Relaxed structures: Fm-3m NbN(100) on Fm-3m Cu(111)

5 cells of NbN(100) on 9 of Cu(111), with [001] along [1-21]; the film is strained by +3.1% and −0.7% in the plane and −0.1% along its normal. The learned potential PET-MAD placed the film on the substrate, for up to three pairs of terminations. DFT then relaxed up to 6 Å on each side of the interface, with the rest of the substrate held and the rest of the film rigid, and the same atoms of each slab alone.

The interface (54 Cu, 30 N and 30 Nb atoms), relaxed in r2SCAN+rVV10:
114
Lattice="0 4.3716 0 -11.3577 -2.1858 0 0 0 38.4" pbc="T T F"
Cu -10.095 -1.462 7.38
Cu -8.833 0.724 7.38
Cu -6.309 0.724 7.38
Cu -3.785 0.724 7.38
Cu -1.261 0.724 7.38
Cu -7.571 2.909 7.38
Cu -5.047 2.909 7.38
Cu -2.523 2.909 7.38
Cu 0.001 2.909 7.38
Cu -8.834 -0.734 9.407
Cu -6.31 -0.734 9.407
Cu -10.096 1.452 9.407
Cu -7.572 1.452 9.407
Cu -5.048 1.452 9.407
Cu -2.524 1.452 9.407
Cu 0 1.452 9.407
Cu -3.786 3.638 9.407
Cu -1.262 3.638 9.407
Cu -11.353 -2.184 11.44
Cu -10.091 0.002 11.44
Cu -7.567 0.002 11.44
Cu -5.043 0.002 11.44
Cu -2.519 0.002 11.44
Cu -8.829 2.188 11.44
Cu -6.305 2.188 11.44
Cu -3.781 2.188 11.44
Cu -1.257 2.188 11.44
Cu -10.089 -1.45 13.498
Cu -7.589 -1.453 13.489
Cu -8.839 0.716 13.499
Cu -3.773 0.719 13.507
Cu -1.274 0.743 13.496
Cu -6.314 0.76 13.466
Cu -5.037 2.94 13.477
Cu -2.528 2.897 13.508
Cu -0.002 2.94 13.478
Cu -6.32 -0.681 15.453
Cu -10.073 1.461 15.538
Cu -7.608 1.455 15.53
Cu -5.035 1.497 15.472
Cu 0.001 1.504 15.481
Cu -1.282 3.661 15.508
Cu -8.838 -0.764 15.625
Cu -2.564 1.415 15.642
Cu -3.743 3.605 15.599
Cu -0.001 0.049 17.43
Cu -5.044 0.057 17.424
Cu -6.32 2.237 17.403
Cu -1.266 2.24 17.508
Cu -10.115 0.039 17.607
Cu -7.551 0.047 17.599
Cu -2.494 0.044 17.909
Cu -8.848 2.223 17.941
Cu -3.858 2.233 17.855
N -6.72 -0.112 19.912
Nb -4.601 0.019 20.041
N -2.262 -0.006 20.027
Nb -6.65 2.064 20.02
N -4.364 2.189 20.047
N -11.123 -0.009 20.081
Nb -8.827 0.01 20.077
N -8.952 2.173 20.075
Nb -2.017 2.175 20.111
Nb -0.048 4.357 20.077
Nb -6.692 0.14 22.1
N -8.992 -0.026 22.237
N -4.363 -0.025 22.209
Nb -1.984 0 22.192
Nb -4.567 2.144 22.222
N -11.045 2.175 22.23
Nb -0.028 2.179 22.211
N -6.68 2.366 22.222
Nb -8.783 2.134 22.252
N -2.3 2.181 22.251
N -6.659 -0.177 24.314
N -11.046 0.013 24.405
N -2.296 0.013 24.384
Nb -0.043 0.01 24.398
Nb -4.567 0.069 24.439
Nb -6.645 2.04 24.419
N -9.01 2.23 24.425
N -4.347 2.233 24.413
Nb -1.946 2.197 24.437
Nb -8.756 0.061 24.467
N -11.273 -2.169 26.577
Nb -11.273 0.017 26.577
N -9.002 0.017 26.577
Nb -6.73 0.017 26.577
N -4.459 0.017 26.577
Nb -2.187 0.017 26.577
Nb -9.002 2.203 26.577
N -6.73 2.203 26.577
Nb -4.459 2.203 26.577
N -2.187 2.203 26.577
N -11.258 0.021 28.733
N -6.715 0.021 28.733
N -2.172 0.021 28.733
N -8.987 2.207 28.733
N -4.444 2.207 28.733
Nb -11.258 -2.164 28.906
Nb -8.987 0.022 28.906
Nb -4.444 0.022 28.906
Nb -6.715 2.208 28.906
Nb -2.172 2.208 28.906
Nb -11.266 0.023 30.825
Nb -6.723 0.023 30.825
Nb -2.18 0.023 30.825
Nb -8.994 2.208 30.825
Nb -4.451 2.208 30.825
N -11.264 -2.163 31.099
N -8.993 0.022 31.099
N -4.449 0.023 31.099
N -6.721 2.208 31.099
N -2.178 2.208 31.099

The strained slab of Fm-3m NbN(100) alone (30 N and 30 Nb atoms), relaxed in r2SCAN+rVV10:
60
Lattice="0 4.3716 0 -11.3577 -2.1858 0 0 0 25.6" pbc="T T F"
N -6.619 -0.03 7.109
N -8.919 2.137 7.078
N -11.005 -0.038 7.18
N -2.012 -0.034 7.297
N -4.274 2.145 7.342
Nb -8.832 -0.054 7.45
Nb -4.482 -0.055 7.503
Nb -11.133 2.149 7.495
Nb -1.825 2.148 7.521
Nb -6.784 2.158 7.468
Nb -6.378 -0.098 9.396
Nb -8.704 2.148 9.374
Nb -11.18 -0.069 9.473
N -8.798 -0.043 9.503
N -4.109 0.021 9.543
Nb -1.82 -0.006 9.548
N -10.9 2.117 9.536
Nb -4.389 2.217 9.541
N -6.561 2.086 9.596
N -2.104 2.178 9.585
N -6.557 0.024 11.608
Nb -4.412 -0.135 11.724
N -2.133 -0.068 11.728
N -10.93 -0.005 11.672
N -4.149 2.065 11.707
Nb -11.236 2.186 11.713
N -8.792 2.176 11.681
Nb -8.681 -0.025 11.826
Nb -1.812 2.114 11.81
Nb -6.406 2.215 11.809
Nb -11.295 -0.038 13.89
N -9.024 -0.038 13.89
Nb -6.752 -0.038 13.89
N -4.481 -0.038 13.89
Nb -2.209 -0.038 13.89
N -11.295 2.147 13.89
Nb -9.024 2.147 13.89
N -6.752 2.147 13.89
Nb -4.481 2.147 13.89
N -2.209 2.147 13.89
N -11.28 -0.034 16.046
N -6.737 -0.034 16.046
N -2.194 -0.034 16.046
N -9.009 2.152 16.046
N -4.466 2.152 16.046
Nb -9.009 -0.033 16.219
Nb -4.465 -0.033 16.219
Nb -11.28 2.153 16.219
Nb -6.737 2.153 16.219
Nb -2.194 2.153 16.219
Nb -11.288 -0.033 18.138
Nb -6.745 -0.033 18.138
Nb -2.201 -0.033 18.138
Nb -9.016 2.153 18.138
Nb -4.473 2.153 18.138
N -9.014 -0.033 18.412
N -4.471 -0.033 18.412
N -11.286 2.153 18.412
N -6.743 2.153 18.412
N -2.2 2.153 18.412
